Relaxed structures from a DFT study of an adlayer of CH3O on Si-terminated HfSi(210) (axes b < c < a)

They can include metastable forms and reference structures, such as a clean host or a free molecule. Learned potentials proposed many of the starting structures, and made any amorphous part.

A slab (CH3Hf24OSi24), relaxed in rev-vdW-DF2 with the first 20 atoms held:
53
Lattice="11.48 0 0 -4.7718 9.3161 0 0 0 25" pbc="T T F"
Si 0.788 1.233 6
Si 4.815 4.577 6
Si -1.598 5.891 6
Si 2.429 9.235 6
Hf 9.566 1.217 6.156
Hf 3.223 2.393 6.156
Hf 7.18 5.875 6.156
Hf 0.837 7.051 6.156
Hf 6.514 2.595 6.669
Hf 0.172 3.771 6.669
Hf 4.129 7.253 6.669
Hf -2.214 8.428 6.669
Si 4.923 0.411 6.825
Si 8.95 3.754 6.825
Si 2.537 5.069 6.825
Si 6.564 8.412 6.825
Si 2.329 3.303 8.543
Si 7.395 4.618 8.543
Si -0.057 7.961 8.543
Si 5.009 9.276 8.543
Hf 2.303 9.273 8.735
Hf 0.744 1.11 8.755
Hf 4.692 4.607 8.767
Hf -1.647 5.771 8.759
Hf 4.031 1.338 9.23
Hf 9.18 2.482 9.247
Hf 1.646 6.005 9.236
Si 0.078 3.765 9.345
Hf 6.795 7.141 9.256
Si -2.309 8.415 9.347
Si 6.466 2.518 9.429
Si 4.074 7.187 9.356
Hf 2.249 3.352 11.173
Hf 7.379 4.543 11.194
Hf -0.154 8.002 11.174
Hf 5.014 9.195 11.185
Si -0.134 2.094 11.343
Si 2.567 7.98 11.297
Si 4.963 3.328 11.374
Si -2.53 6.741 11.366
Hf 1.582 0.091 11.614
Hf -0.782 4.761 11.62
Hf 4.363 5.907 11.625
Si 3.934 1.221 12.021
Hf 6.735 1.208 11.986
Si 9.089 2.582 12.03
Si 1.615 5.876 12.059
Si 6.659 7.202 12.073
O 6.823 1.004 13.875
C 6.984 0.809 15.248
H 2.381 9.056 15.462
H 7.849 1.386 15.616
H 6.08 1.139 15.788

A slab (CH3Hf24OSi24), relaxed in rev-vdW-DF2 with the first 20 atoms held:
53
Lattice="11.48 0 0 -4.7718 9.3161 0 0 0 25" pbc="T T F"
Si 0.788 1.233 6
Si 4.815 4.577 6
Si -1.598 5.891 6
Si 2.429 9.235 6
Hf 9.566 1.217 6.156
Hf 3.223 2.393 6.156
Hf 7.18 5.875 6.156
Hf 0.837 7.051 6.156
Hf 6.514 2.595 6.669
Hf 0.172 3.771 6.669
Hf 4.129 7.253 6.669
Hf -2.214 8.428 6.669
Si 4.923 0.411 6.825
Si 8.95 3.754 6.825
Si 2.537 5.069 6.825
Si 6.564 8.412 6.825
Si 2.329 3.303 8.543
Si 7.395 4.618 8.543
Si -0.057 7.961 8.543
Si 5.009 9.276 8.543
Hf 4.689 4.615 8.735
Hf 0.739 1.113 8.759
Hf -1.642 5.768 8.755
Hf 2.306 9.264 8.767
Hf 4.031 1.347 9.236
Hf 1.645 5.997 9.231
Hf 6.794 7.14 9.247
Hf 9.181 2.483 9.256
Si 0.076 3.757 9.347
Si -2.308 8.423 9.345
Si 6.46 2.528 9.356
Si 4.081 7.176 9.429
Hf 2.231 3.344 11.174
Hf 7.4 4.537 11.186
Hf -0.138 8.01 11.174
Hf 4.993 9.201 11.194
Si 4.952 3.321 11.296
Si -2.521 6.752 11.343
Si -0.145 2.083 11.366
Si 2.576 7.986 11.374
Hf 1.602 0.102 11.62
Hf 6.749 1.248 11.625
Hf -0.805 4.748 11.614
Si 1.546 5.879 12.02
Hf 4.347 5.863 11.986
Si 6.7 7.239 12.03
Si 3.999 1.218 12.059
Si 9.044 2.543 12.073
O 4.389 5.637 13.874
C 4.337 5.354 15.241
H 4.572 4.291 15.417
H 3.327 5.563 15.634
H 5.067 5.976 15.786

A slab (CH3Hf24OSi24), relaxed in rev-vdW-DF2 with the first 20 atoms held:
53
Lattice="11.48 0 0 -4.7718 9.3161 0 0 0 25" pbc="T T F"
Si 0.788 1.233 6
Si 4.815 4.577 6
Si -1.598 5.891 6
Si 2.429 9.235 6
Hf 9.566 1.217 6.156
Hf 3.223 2.393 6.156
Hf 7.18 5.875 6.156
Hf 0.837 7.051 6.156
Hf 6.514 2.595 6.669
Hf 0.172 3.771 6.669
Hf 4.129 7.253 6.669
Hf -2.214 8.428 6.669
Si 4.923 0.411 6.825
Si 8.95 3.754 6.825
Si 2.537 5.069 6.825
Si 6.564 8.412 6.825
Si 2.329 3.303 8.543
Si 7.395 4.618 8.543
Si -0.057 7.961 8.543
Si 5.009 9.276 8.543
Hf 2.303 9.273 8.735
Hf 0.744 1.11 8.755
Hf 4.692 4.606 8.767
Hf -1.647 5.771 8.759
Hf 4.031 1.338 9.231
Hf 9.18 2.482 9.247
Hf 1.646 6.005 9.236
Si 0.078 3.765 9.345
Hf 6.795 7.141 9.256
Si -2.309 8.415 9.347
Si 6.467 2.518 9.429
Si 4.074 7.186 9.356
Hf 2.249 3.352 11.174
Hf 7.379 4.543 11.194
Hf -0.154 8.002 11.174
Hf 5.014 9.195 11.186
Si -0.135 2.094 11.343
Si 2.567 7.979 11.296
Si 4.963 3.328 11.374
Si -2.531 6.741 11.366
Hf 1.581 0.09 11.614
Hf -0.783 4.76 11.62
Hf 4.363 5.907 11.625
Si 3.933 1.221 12.02
Hf 6.734 1.206 11.987
Si 9.087 2.581 12.03
Si 1.614 5.876 12.059
Si 6.658 7.201 12.073
O 6.799 0.983 13.874
C 6.854 0.724 15.245
H 2.241 8.963 15.421
H 5.91 1.026 15.729
H 7.685 1.286 15.705

A slab (CH3Hf24OSi24), relaxed in rev-vdW-DF2 with the first 20 atoms held:
53
Lattice="11.48 0 0 -4.7718 9.3161 0 0 0 25" pbc="T T F"
Si 0.788 1.233 6
Si 4.815 4.577 6
Si -1.598 5.891 6
Si 2.429 9.235 6
Hf 9.566 1.217 6.156
Hf 3.223 2.393 6.156
Hf 7.18 5.875 6.156
Hf 0.837 7.051 6.156
Hf 6.514 2.595 6.669
Hf 0.172 3.771 6.669
Hf 4.129 7.253 6.669
Hf -2.214 8.428 6.669
Si 4.923 0.411 6.825
Si 8.95 3.754 6.825
Si 2.537 5.069 6.825
Si 6.564 8.412 6.825
Si 2.329 3.303 8.543
Si 7.395 4.618 8.543
Si -0.057 7.961 8.543
Si 5.009 9.276 8.543
Hf 2.303 9.273 8.735
Hf 0.744 1.11 8.755
Hf 4.692 4.607 8.767
Hf -1.647 5.771 8.759
Hf 4.031 1.338 9.231
Hf 9.18 2.482 9.247
Hf 1.646 6.005 9.236
Si 0.078 3.765 9.345
Hf 6.795 7.141 9.256
Si -2.31 8.415 9.347
Si 6.467 2.518 9.429
Si 4.074 7.187 9.356
Hf 2.249 3.352 11.173
Hf 7.379 4.543 11.194
Hf -0.154 8.002 11.174
Hf 5.014 9.195 11.186
Si -0.134 2.094 11.343
Si 2.567 7.979 11.297
Si 4.963 3.328 11.374
Si -2.53 6.741 11.366
Hf 1.582 0.091 11.614
Hf -0.782 4.761 11.62
Hf 4.363 5.907 11.625
Si 3.933 1.221 12.02
Hf 6.735 1.207 11.986
Si 9.088 2.581 12.031
Si 1.614 5.876 12.059
Si 6.658 7.201 12.073
O 6.804 0.997 13.875
C 6.879 0.777 15.252
H 2.259 9.02 15.457
H 5.945 1.102 15.741
H 7.722 1.345 15.682

A slab (CH3Hf24OSi24), relaxed in rev-vdW-DF2 with the first 20 atoms held:
53
Lattice="11.48 0 0 -4.7718 9.3161 0 0 0 25" pbc="T T F"
Si 0.788 1.233 6
Si 4.815 4.577 6
Si -1.598 5.891 6
Si 2.429 9.235 6
Hf 9.566 1.217 6.156
Hf 3.223 2.393 6.156
Hf 7.18 5.875 6.156
Hf 0.837 7.051 6.156
Hf 6.514 2.595 6.669
Hf 0.172 3.771 6.669
Hf 4.129 7.253 6.669
Hf -2.214 8.428 6.669
Si 4.923 0.411 6.825
Si 8.95 3.754 6.825
Si 2.537 5.069 6.825
Si 6.564 8.412 6.825
Si 2.329 3.303 8.543
Si 7.395 4.618 8.543
Si -0.057 7.961 8.543
Si 5.009 9.276 8.543
Hf 4.689 4.614 8.735
Hf 0.739 1.113 8.759
Hf -1.642 5.768 8.755
Hf 2.306 9.264 8.767
Hf 4.031 1.347 9.236
Hf 1.646 5.997 9.232
Hf 6.795 7.14 9.246
Hf 9.181 2.482 9.256
Si 0.076 3.758 9.347
Si -2.308 8.423 9.345
Si 6.46 2.528 9.356
Si 4.081 7.176 9.429
Hf 2.232 3.344 11.174
Hf 7.4 4.536 11.186
Hf -0.138 8.01 11.174
Hf 4.993 9.201 11.194
Si 4.953 3.321 11.297
Si -2.522 6.752 11.343
Si -0.145 2.083 11.366
Si 2.576 7.986 11.373
Hf 1.602 0.102 11.62
Hf 6.749 1.248 11.625
Hf -0.806 4.748 11.614
Si 1.545 5.88 12.02
Hf 4.345 5.864 11.984
Si 6.699 7.237 12.03
Si 3.999 1.218 12.059
Si 9.044 2.543 12.073
O 4.351 5.643 13.875
C 4.148 5.349 15.226
H 4.459 4.313 15.439
H 3.079 5.457 15.482
H 4.737 6.034 15.857

A slab (C2H6Hf24O2Si24), relaxed in rev-vdW-DF2 with the first 20 atoms held:
58
Lattice="11.48 0 0 -4.7718 9.3161 0 0 0 25" pbc="T T F"
Si 0.788 1.233 6
Si 4.815 4.577 6
Si -1.598 5.891 6
Si 2.429 9.235 6
Hf 9.566 1.217 6.156
Hf 3.223 2.393 6.156
Hf 7.18 5.875 6.156
Hf 0.837 7.051 6.156
Hf 6.514 2.595 6.669
Hf 0.172 3.771 6.669
Hf 4.129 7.253 6.669
Hf -2.214 8.428 6.669
Si 4.923 0.411 6.825
Si 8.95 3.754 6.825
Si 2.537 5.069 6.825
Si 6.564 8.412 6.825
Si 2.329 3.303 8.543
Si 7.395 4.618 8.543
Si -0.057 7.961 8.543
Si 5.009 9.276 8.543
Hf 0.745 1.115 8.749
Hf 4.697 4.603 8.747
Hf -1.641 5.773 8.749
Hf 2.312 9.261 8.747
Hf 4.034 1.347 9.228
Hf 1.649 6.005 9.228
Hf 6.8 7.138 9.25
Hf 9.185 2.48 9.251
Si 0.075 3.766 9.337
Si -2.311 8.424 9.337
Si 6.478 2.517 9.427
Si 4.092 7.175 9.427
Hf 2.242 3.364 11.166
Hf 7.409 4.548 11.192
Hf -0.144 8.021 11.166
Hf 5.023 9.206 11.192
Si -0.128 2.101 11.346
Si 4.968 3.331 11.313
Si -2.514 6.759 11.346
Si 2.582 7.989 11.312
Hf 1.593 0.104 11.603
Hf -0.793 4.762 11.603
Si 3.936 1.248 12.022
Hf 6.74 1.219 11.991
Si 9.097 2.576 12.034
Si 1.55 5.905 12.022
Hf 4.354 5.878 11.991
Si 6.711 7.234 12.034
O 6.792 0.999 13.881
O 4.385 5.668 13.884
C 6.844 0.694 15.242
C 4.352 5.368 15.246
H 4.624 4.311 15.409
H 2.337 8.948 15.383
H 3.338 5.537 15.649
H 5.862 0.878 15.712
H 7.602 1.319 15.745
H 5.064 6.007 15.795

A slab (C2H6Hf24O2Si24), relaxed in rev-vdW-DF2 with the first 20 atoms held:
58
Lattice="11.48 0 0 -4.7718 9.3161 0 0 0 25" pbc="T T F"
Si 0.788 1.233 6
Si 4.815 4.577 6
Si -1.598 5.891 6
Si 2.429 9.235 6
Hf 9.566 1.217 6.156
Hf 3.223 2.393 6.156
Hf 7.18 5.875 6.156
Hf 0.837 7.051 6.156
Hf 6.514 2.595 6.669
Hf 0.172 3.771 6.669
Hf 4.129 7.253 6.669
Hf -2.214 8.428 6.669
Si 4.923 0.411 6.825
Si 8.95 3.754 6.825
Si 2.537 5.069 6.825
Si 6.564 8.412 6.825
Si 2.329 3.303 8.543
Si 7.395 4.618 8.543
Si -0.057 7.961 8.543
Si 5.009 9.276 8.543
Hf 0.745 1.115 8.749
Hf 4.697 4.603 8.747
Hf -1.641 5.773 8.749
Hf 2.312 9.261 8.747
Hf 4.034 1.347 9.228
Hf 9.186 2.479 9.25
Hf 1.648 6.005 9.228
Si 0.075 3.766 9.337
Hf 6.799 7.138 9.25
Si -2.311 8.424 9.337
Si 6.478 2.517 9.427
Si 4.092 7.175 9.427
Hf 2.242 3.364 11.166
Hf 7.409 4.548 11.192
Hf -0.144 8.022 11.166
Hf 5.023 9.206 11.192
Si -0.128 2.101 11.346
Si 4.968 3.332 11.313
Si -2.514 6.759 11.345
Si 2.582 7.99 11.312
Hf 1.593 0.105 11.603
Hf -0.793 4.763 11.603
Si 3.936 1.248 12.022
Hf 6.74 1.221 11.991
Si 9.097 2.576 12.034
Si 1.55 5.906 12.022
Hf 4.354 5.88 11.991
Si 6.712 7.234 12.034
O 6.775 1.02 13.884
O 4.404 5.688 13.884
C 6.765 0.757 15.254
C 4.467 5.454 15.258
H 2.273 9.022 15.441
H 4.682 4.389 15.454
H 5.756 0.932 15.668
H 3.504 5.712 15.734
H 5.264 6.067 15.713
H 7.482 1.414 15.775

A slab (C2H6Hf24O2Si24), relaxed in rev-vdW-DF2 with the first 20 atoms held:
58
Lattice="11.48 0 0 -4.7718 9.3161 0 0 0 25" pbc="T T F"
Si 0.788 1.233 6
Si 4.815 4.577 6
Si -1.598 5.891 6
Si 2.429 9.235 6
Hf 9.566 1.217 6.156
Hf 3.223 2.393 6.156
Hf 7.18 5.875 6.156
Hf 0.837 7.051 6.156
Hf 6.514 2.595 6.669
Hf 0.172 3.771 6.669
Hf 4.129 7.253 6.669
Hf -2.214 8.428 6.669
Si 4.923 0.411 6.825
Si 8.95 3.754 6.825
Si 2.537 5.069 6.825
Si 6.564 8.412 6.825
Si 2.329 3.303 8.543
Si 7.395 4.618 8.543
Si -0.057 7.961 8.543
Si 5.009 9.276 8.543
Hf 0.745 1.115 8.749
Hf 4.697 4.603 8.747
Hf -1.641 5.773 8.749
Hf 2.312 9.261 8.747
Hf 4.035 1.347 9.228
Hf 9.186 2.48 9.249
Hf 1.648 6.005 9.228
Si 0.075 3.766 9.337
Hf 6.8 7.138 9.25
Si -2.311 8.424 9.337
Si 6.478 2.517 9.427
Si 4.092 7.175 9.428
Hf 2.242 3.364 11.166
Hf 7.41 4.548 11.192
Hf -0.143 8.022 11.166
Hf 5.024 9.206 11.193
Si -0.128 2.101 11.346
Si 4.968 3.331 11.312
Si -2.513 6.759 11.346
Si 2.582 7.99 11.314
Hf 1.593 0.104 11.603
Hf -0.793 4.763 11.603
Si 3.935 1.248 12.022
Hf 6.739 1.222 11.991
Si 9.097 2.575 12.034
Si 1.551 5.906 12.022
Hf 4.355 5.878 11.991
Si 6.712 7.234 12.034
O 6.744 1.027 13.886
O 4.407 5.671 13.883
C 6.596 0.748 15.245
C 4.454 5.397 15.251
H 4.732 4.342 15.417
H 5.536 0.839 15.54
H 2.164 9.037 15.462
H 3.467 5.579 15.71
H 5.2 6.043 15.744
H 7.195 1.453 15.847

A slab (C2H6Hf24O2Si24), relaxed in rev-vdW-DF2 with the first 20 atoms held:
58
Lattice="11.48 0 0 -4.7718 9.3161 0 0 0 25" pbc="T T F"
Si 0.788 1.233 6
Si 4.815 4.577 6
Si -1.598 5.891 6
Si 2.429 9.235 6
Hf 9.566 1.217 6.156
Hf 3.223 2.393 6.156
Hf 7.18 5.875 6.156
Hf 0.837 7.051 6.156
Hf 6.514 2.595 6.669
Hf 0.172 3.771 6.669
Hf 4.129 7.253 6.669
Hf -2.214 8.428 6.669
Si 4.923 0.411 6.825
Si 8.95 3.754 6.825
Si 2.537 5.069 6.825
Si 6.564 8.412 6.825
Si 2.329 3.303 8.543
Si 7.395 4.618 8.543
Si -0.057 7.961 8.543
Si 5.009 9.276 8.543
Hf 0.745 1.115 8.749
Hf 4.697 4.603 8.747
Hf -1.641 5.773 8.749
Hf 2.312 9.261 8.747
Hf 4.035 1.347 9.228
Hf 9.186 2.48 9.25
Hf 1.649 6.005 9.228
Hf 6.8 7.138 9.25
Si 0.075 3.766 9.337
Si -2.311 8.424 9.337
Si 6.478 2.517 9.427
Si 4.092 7.175 9.427
Hf 2.243 3.364 11.166
Hf 7.409 4.548 11.192
Hf -0.143 8.022 11.166
Hf 5.024 9.206 11.192
Si -0.128 2.101 11.346
Si 4.968 3.331 11.312
Si -2.514 6.759 11.346
Si 2.583 7.989 11.312
Hf 1.593 0.104 11.603
Hf -0.793 4.762 11.603
Si 3.936 1.248 12.022
Hf 6.74 1.219 11.991
Si 9.097 2.576 12.034
Si 1.55 5.906 12.023
Hf 4.354 5.877 11.991
Si 6.711 7.234 12.034
O 6.774 1 13.882
O 4.381 5.66 13.883
C 6.737 0.677 15.239
C 4.311 5.337 15.239
H 4.641 4.296 15.399
H 2.273 8.944 15.389
H 5.714 0.805 15.634
H 3.273 5.438 15.602
H 7.422 1.331 15.806
H 4.96 6.01 15.825

A slab (C4H12Hf24O4Si24), relaxed in rev-vdW-DF2 with the first 20 atoms held:
68
Lattice="11.48 0 0 -4.7718 9.3161 0 0 0 25" pbc="T T F"
Si 0.788 1.233 6
Si 4.815 4.577 6
Si -1.598 5.891 6
Si 2.429 9.235 6
Hf 9.566 1.217 6.156
Hf 3.223 2.393 6.156
Hf 7.18 5.875 6.156
Hf 0.837 7.051 6.156
Hf 6.514 2.595 6.669
Hf 0.172 3.771 6.669
Hf 4.129 7.253 6.669
Hf -2.214 8.428 6.669
Si 4.923 0.411 6.825
Si 8.95 3.754 6.825
Si 2.537 5.069 6.825
Si 6.564 8.412 6.825
Si 2.329 3.303 8.543
Si 7.395 4.618 8.543
Si -0.057 7.961 8.543
Si 5.009 9.276 8.543
Hf 0.738 1.137 8.744
Hf 4.704 4.606 8.736
Hf -1.648 5.795 8.744
Hf 2.318 9.264 8.736
Hf 4.038 1.362 9.227
Hf 9.203 2.483 9.232
Hf 1.655 6.022 9.223
Hf 6.816 7.138 9.231
Si 6.486 2.515 9.412
Si 0.081 3.805 9.412
Si 4.1 7.173 9.413
Si -2.306 8.462 9.412
Hf 2.276 3.399 11.171
Hf 7.434 4.538 11.175
Hf -0.111 8.058 11.175
Hf 5.046 9.197 11.176
Si -0.11 2.118 11.297
Si 5.001 3.344 11.293
Si -2.494 6.776 11.305
Si 2.614 8.002 11.296
Hf 1.563 0.12 11.987
Hf 6.74 1.214 11.984
Si 3.977 1.296 11.984
Si 9.102 2.488 11.986
Hf -0.821 4.769 11.988
Hf 4.355 5.871 11.982
Si 1.589 5.952 11.982
Si 6.718 7.151 11.99
O 1.467 0.368 13.879
O 6.704 1.002 13.883
O -0.99 4.834 13.89
O 4.308 5.635 13.879
C 6.344 0.655 15.186
C 1.54 0.912 15.162
C -1.455 4.661 15.196
H 2.801 5.236 15.226
C 3.905 5.252 15.159
H 5.243 0.636 15.288
H 2.488 1.468 15.289
H 0.699 1.608 15.33
H 9.42 3.739 15.268
H 4.286 4.241 15.391
H 1.965 8.97 15.436
H -2.082 5.519 15.493
H 1.492 0.113 15.921
H 6.756 1.385 15.904
H -0.606 4.585 15.897
H 4.297 5.957 15.912

A slab (C4H12Hf24O4Si24), relaxed in rev-vdW-DF2 with the first 20 atoms held:
68
Lattice="11.48 0 0 -4.7718 9.3161 0 0 0 25" pbc="T T F"
Si 0.788 1.233 6
Si 4.815 4.577 6
Si -1.598 5.891 6
Si 2.429 9.235 6
Hf 9.566 1.217 6.156
Hf 3.223 2.393 6.156
Hf 7.18 5.875 6.156
Hf 0.837 7.051 6.156
Hf 6.514 2.595 6.669
Hf 0.172 3.771 6.669
Hf 4.129 7.253 6.669
Hf -2.214 8.428 6.669
Si 4.923 0.411 6.825
Si 8.95 3.754 6.825
Si 2.537 5.069 6.825
Si 6.564 8.412 6.825
Si 2.329 3.303 8.543
Si 7.395 4.618 8.543
Si -0.057 7.961 8.543
Si 5.009 9.276 8.543
Hf 0.737 1.137 8.745
Hf 4.703 4.605 8.736
Hf -1.649 5.796 8.745
Hf 2.317 9.264 8.736
Hf 4.04 1.364 9.223
Hf 9.203 2.482 9.232
Hf 1.654 6.022 9.223
Hf 6.817 7.14 9.232
Si 6.486 2.515 9.413
Si 0.08 3.806 9.413
Si 4.1 7.173 9.413
Si -2.305 8.464 9.413
Hf 2.274 3.4 11.174
Hf 7.433 4.538 11.175
Hf -0.111 8.058 11.174
Hf 5.047 9.196 11.175
Si -0.109 2.118 11.3
Si 4.998 3.345 11.297
Si -2.494 6.776 11.301
Si 2.612 8.003 11.296
Hf 1.559 0.112 11.987
Hf 6.736 1.215 11.983
Si 3.971 1.293 11.98
Si 9.101 2.485 11.987
Hf -0.826 4.77 11.988
Hf 4.35 5.874 11.982
Si 1.586 5.951 11.979
Si 6.715 7.143 11.986
O 1.365 0.191 13.887
O 6.673 1.024 13.884
O -1.005 4.845 13.889
O 4.284 5.69 13.884
C 0.844 0.036 15.174
H 5.117 0.727 15.201
C 6.222 0.732 15.174
C -1.487 4.686 15.19
H 2.719 5.406 15.194
C 3.824 5.418 15.175
H 6.885 8.472 15.214
H 9.357 3.784 15.256
H 0.264 0.931 15.459
H 4.194 4.434 15.511
H -2.09 5.564 15.481
H 1.816 9.056 15.489
H 6.592 1.488 15.888
H -0.648 4.583 15.899
H 4.183 6.189 15.879
H -3.112 9.214 15.904

A slab (C4H12Hf24O4Si24), relaxed in rev-vdW-DF2 with the first 20 atoms held:
68
Lattice="11.48 0 0 -4.7718 9.3161 0 0 0 25" pbc="T T F"
Si 0.788 1.233 6
Si 4.815 4.577 6
Si -1.598 5.891 6
Si 2.429 9.235 6
Hf 9.566 1.217 6.156
Hf 3.223 2.393 6.156
Hf 7.18 5.875 6.156
Hf 0.837 7.051 6.156
Hf 6.514 2.595 6.669
Hf 0.172 3.771 6.669
Hf 4.129 7.253 6.669
Hf -2.214 8.428 6.669
Si 4.923 0.411 6.825
Si 8.95 3.754 6.825
Si 2.537 5.069 6.825
Si 6.564 8.412 6.825
Si 2.329 3.303 8.543
Si 7.395 4.618 8.543
Si -0.057 7.961 8.543
Si 5.009 9.276 8.543
Hf 0.738 1.137 8.744
Hf 4.704 4.606 8.736
Hf -1.648 5.795 8.744
Hf 2.318 9.264 8.736
Hf 4.038 1.362 9.227
Hf 9.203 2.483 9.232
Hf 1.655 6.022 9.223
Hf 6.816 7.138 9.231
Si 6.486 2.515 9.412
Si 0.081 3.805 9.412
Si 4.1 7.173 9.413
Si -2.306 8.462 9.413
Hf 2.276 3.4 11.171
Hf 7.434 4.538 11.175
Hf -0.11 8.058 11.175
Hf 5.046 9.197 11.176
Si -0.11 2.118 11.297
Si 5.001 3.344 11.293
Si -2.493 6.776 11.306
Si 2.614 8.002 11.296
Hf 1.563 0.12 11.987
Hf 6.74 1.214 11.984
Si 3.978 1.296 11.985
Si 9.102 2.487 11.986
Hf -0.821 4.768 11.988
Hf 4.355 5.871 11.982
Si 1.589 5.952 11.982
Si 6.718 7.151 11.99
O 1.466 0.369 13.879
O 6.707 1 13.882
O -0.987 4.827 13.891
O 4.308 5.639 13.879
C 6.353 0.65 15.186
C 1.534 0.915 15.162
C -1.451 4.639 15.195
H 2.799 5.251 15.228
C 3.903 5.262 15.162
H 5.253 0.65 15.299
H 2.481 1.474 15.29
H 0.692 1.61 15.326
H 9.404 3.729 15.252
H 4.281 4.252 15.398
H 1.958 8.957 15.426
H -2.059 5.504 15.511
H 1.488 0.117 15.921
H 6.784 1.368 15.906
H -0.602 4.532 15.891
H 4.298 5.97 15.91

A slab (C4H12Hf24O4Si24), relaxed in rev-vdW-DF2 with the first 20 atoms held:
68
Lattice="11.48 0 0 -4.7718 9.3161 0 0 0 25" pbc="T T F"
Si 0.788 1.233 6
Si 4.815 4.577 6
Si -1.598 5.891 6
Si 2.429 9.235 6
Hf 9.566 1.217 6.156
Hf 3.223 2.393 6.156
Hf 7.18 5.875 6.156
Hf 0.837 7.051 6.156
Hf 6.514 2.595 6.669
Hf 0.172 3.771 6.669
Hf 4.129 7.253 6.669
Hf -2.214 8.428 6.669
Si 4.923 0.411 6.825
Si 8.95 3.754 6.825
Si 2.537 5.069 6.825
Si 6.564 8.412 6.825
Si 2.329 3.303 8.543
Si 7.395 4.618 8.543
Si -0.057 7.961 8.543
Si 5.009 9.276 8.543
Hf 0.738 1.137 8.744
Hf 4.704 4.607 8.736
Hf -1.648 5.795 8.744
Hf 2.318 9.264 8.736
Hf 4.038 1.362 9.227
Hf 9.203 2.483 9.232
Hf 1.655 6.022 9.224
Hf 6.816 7.138 9.231
Si 6.486 2.515 9.412
Si 0.081 3.805 9.411
Si 4.1 7.174 9.413
Si -2.306 8.462 9.413
Hf 2.276 3.4 11.171
Hf 7.435 4.538 11.175
Hf -0.11 8.058 11.175
Hf 5.047 9.197 11.176
Si -0.109 2.118 11.296
Si 5.001 3.344 11.291
Si -2.493 6.776 11.306
Si 2.614 8.003 11.298
Hf 1.563 0.12 11.987
Hf 6.74 1.217 11.984
Si 3.977 1.296 11.984
Si 9.102 2.487 11.985
Hf -0.82 4.768 11.987
Hf 4.356 5.87 11.982
Si 1.59 5.952 11.982
Si 6.718 7.152 11.99
O 1.464 0.37 13.879
O 6.7 1.025 13.885
O -0.98 4.818 13.891
O 4.315 5.623 13.877
C 6.331 0.727 15.197
C 1.528 0.91 15.164
C -1.429 4.611 15.197
H 2.826 5.203 15.237
C 3.929 5.221 15.157
H 5.23 0.736 15.298
H 2.465 1.483 15.292
H 0.674 1.59 15.334
H 9.451 3.684 15.254
H 4.314 4.208 15.37
H -2.058 5.458 15.522
H 1.929 9.042 15.479
H 1.496 0.108 15.92
H 6.758 1.47 15.893
H -0.572 4.523 15.887
H 4.329 5.916 15.914

A slab (C6H18Hf24O6Si24), relaxed in rev-vdW-DF2 with the first 20 atoms held:
78
Lattice="11.48 0 0 -4.7718 9.3161 0 0 0 25" pbc="T T F"
Si 0.788 1.233 6
Si 4.815 4.577 6
Si -1.598 5.891 6
Si 2.429 9.235 6
Hf 9.566 1.217 6.156
Hf 3.223 2.393 6.156
Hf 7.18 5.875 6.156
Hf 0.837 7.051 6.156
Hf 6.514 2.595 6.669
Hf 0.172 3.771 6.669
Hf 4.129 7.253 6.669
Hf -2.214 8.428 6.669
Si 4.923 0.411 6.825
Si 8.95 3.754 6.825
Si 2.537 5.069 6.825
Si 6.564 8.412 6.825
Si 2.329 3.303 8.543
Si 7.395 4.618 8.543
Si -0.057 7.961 8.543
Si 5.009 9.276 8.543
Hf 0.734 1.132 8.732
Hf 4.695 4.622 8.702
Hf -1.645 5.777 8.735
Hf 2.308 9.261 8.748
Hf 4.045 1.375 9.212
Hf 9.211 2.471 9.226
Hf 1.656 6.005 9.211
Hf 6.81 7.154 9.22
Si 6.489 2.5 9.397
Si 0.068 3.801 9.4
Si 4.096 7.163 9.392
Si -2.313 8.477 9.403
Hf 2.25 3.383 11.141
Hf 5.028 9.185 11.15
Si 4.95 3.35 11.165
Si -2.566 6.754 11.189
Si -0.087 2.081 11.259
Si 2.612 7.972 11.25
Hf 7.389 4.498 11.53
Hf -0.15 8.03 11.494
Hf 6.736 1.213 11.917
Si 1.646 5.865 11.928
Si 6.683 7.249 11.944
Hf 1.582 0.118 11.955
Si 3.966 1.41 11.985
Si 9.182 2.395 11.986
Hf -0.822 4.731 11.951
Hf 4.343 5.882 11.96
O 7.168 4.358 13.422
O -0.352 7.948 13.392
O 6.884 0.954 13.82
O 1.538 0.378 13.861
O -0.873 4.765 13.864
O 4.274 5.743 13.878
C 6.915 4.18 14.778
C -0.49 8.028 14.771
H 5.999 3.579 14.918
C 7.524 0.543 14.991
H 8.568 0.912 15.008
C 1.593 1.109 15.048
H 2.435 1.83 15.019
H 2.558 5.796 15.02
C 3.644 5.605 15.116
H -1.492 7.678 15.075
H 2.774 8.756 15.051
H -0.359 9.075 15.1
H 0.655 1.674 15.195
C -0.85 4.458 15.221
H 7.761 3.651 15.251
H 6.78 5.162 15.265
H 0.276 7.401 15.264
H -1.19 3.418 15.388
H 3.782 4.581 15.508
H 0.177 4.557 15.621
H -1.513 5.138 15.784
H 4.067 6.319 15.845
H 1.735 0.436 15.912
H 6.995 0.934 15.879
